Relaxed structures from a DFT study of the aqueous cleavage of the Si-N bond of Si(NH2)(OH)2-N(SiH3)2 (a cluster model of silicon nitride) by water; 3 further explicit waters

They can include metastable forms and fragments. Learned potentials proposed many of the starting structures.

The reactants' complex (18 H, 2 N, 6 O and 3 Si atoms, singlet), relaxed in B3LYP-D4 in a continuum of water:
29
pbc="F F F"
N -0.171 2.161 0.863
Si 0.451 0.707 -0.089
O -0.51 0.463 -1.31
O 1.98 1.206 -0.385
N 0.451 -0.599 1.042
Si -0.712 -1.881 0.802
Si 1.691 -0.706 2.265
O -3.116 0.814 -1.171
O -2.891 1.629 1.42
O 0.614 -0.989 -3.228
O 3.102 -0.361 -2.271
H 0.376 2.36 1.709
H -1.166 2.008 1.162
H 0.125 -0.468 -2.523
H 2.489 0.659 -1.044
H -2.104 -1.376 0.867
H -0.523 -2.575 -0.495
H -0.511 -2.872 1.889
H 2.063 0.665 2.693
H 2.914 -1.39 1.772
H 1.175 -1.459 3.432
H -2.13 0.64 -1.261
H -0.158 3.021 0.3
H -3.084 1.29 0.507
H -2.969 0.854 1.996
H -3.539 -0.051 -1.276
H 0.36 -1.913 -3.081
H 2.26 -0.691 -2.68
H 3.533 -1.147 -1.903

The products' complex (18 H, 2 N, 6 O and 3 Si atoms, singlet), relaxed in B3LYP-D4 in a continuum of water:
29
pbc="F F F"
N 1.607 -2.01 0.861
Si 0.694 -0.524 1.809
O 0.912 -1.474 3.178
O 1.945 0.422 1.218
N -0.124 -0.369 -2.062
Si -0.132 1.322 -2.389
Si -0.013 -1.714 -3.133
O -0.012 0.838 2.652
O -2.679 0.959 0.612
O -0.614 -0.869 0.83
O -0.875 2.961 1.21
H 1.729 -1.814 -0.136
H 2.538 -2.195 1.243
H 0.642 -1.045 4.003
H 1.895 1.349 1.491
H 0.431 1.54 -3.745
H -1.495 1.924 -2.354
H 0.686 2.054 -1.387
H 0.906 -2.744 -2.579
H -1.32 -2.386 -3.374
H 0.507 -1.235 -4.437
H 1.079 -2.885 0.928
H -0.813 0.64 3.158
H -2.988 0.96 -0.306
H -2.129 1.774 0.702
H -1.365 -0.23 0.84
H -0.305 -0.611 -1.075
H -0.461 2.238 1.751
H -0.247 3.125 0.49

An intermediate (18 H, 2 N, 6 O and 3 Si atoms, singlet), relaxed in B3LYP-D4 in a continuum of water:
29
pbc="F F F"
N 2.773 -1.098 -0.033
Si 1.138 -0.134 0.701
O 1.834 -0.551 2.174
O -0.192 0.736 1.434
N 0.099 -1.348 -0.051
Si -0.445 -2.68 0.912
Si -0.315 -1.157 -1.722
O 1.65 1.104 -0.283
O 0.124 3.375 -0.442
O -2.403 2.609 -1.207
O -2.755 0.716 0.724
H 2.775 -1.144 -1.054
H 3.642 -0.63 0.24
H 1.305 -0.265 2.933
H 0.029 1.58 1.854
H 0.667 -3.609 1.253
H -1.034 -2.218 2.194
H -1.471 -3.445 0.163
H -1.217 -2.261 -2.129
H -0.995 0.135 -1.987
H 0.894 -1.198 -2.589
H 2.836 -2.06 0.31
H 1.079 1.91 -0.308
H 0.467 3.98 -1.117
H -0.786 3.133 -0.752
H -2.317 2.15 -2.056
H -2.593 1.888 -0.552
H -1.795 0.647 0.989
H -2.998 -0.164 0.4

An intermediate (18 H, 2 N, 6 O and 3 Si atoms, singlet), relaxed in B3LYP-D4 in a continuum of water:
29
pbc="F F F"
N 0.357 1.206 -2.901
Si -0.116 0.832 -1.019
O -0.9 -0.555 -1.44
O -1.08 2.184 -0.953
N -0.578 0.584 0.936
Si -1.984 -0.492 1.181
Si -0.627 2.115 1.861
O 1.489 0.805 -0.685
O 1.493 -2.977 1.111
O 1.831 -0.463 1.502
O 0.434 -2.859 -1.364
H 0.88 2.08 -3.027
H -0.457 1.251 -3.522
H -0.386 -1.411 -1.432
H -1.137 2.771 -1.72
H -1.593 -1.896 0.958
H -3.109 -0.066 0.328
H -2.395 -0.334 2.602
H -0.344 1.78 3.278
H 0.414 3.036 1.365
H -1.979 2.703 1.769
H 0.957 0.459 -3.263
H 1.759 0.367 0.201
H 2.285 -0.112 2.28
H 0.819 -3.286 1.734
H 1.647 -1.99 1.342
H 0.295 0.077 1.309
H 0.84 -2.931 -0.455
H 1.183 -2.878 -1.978
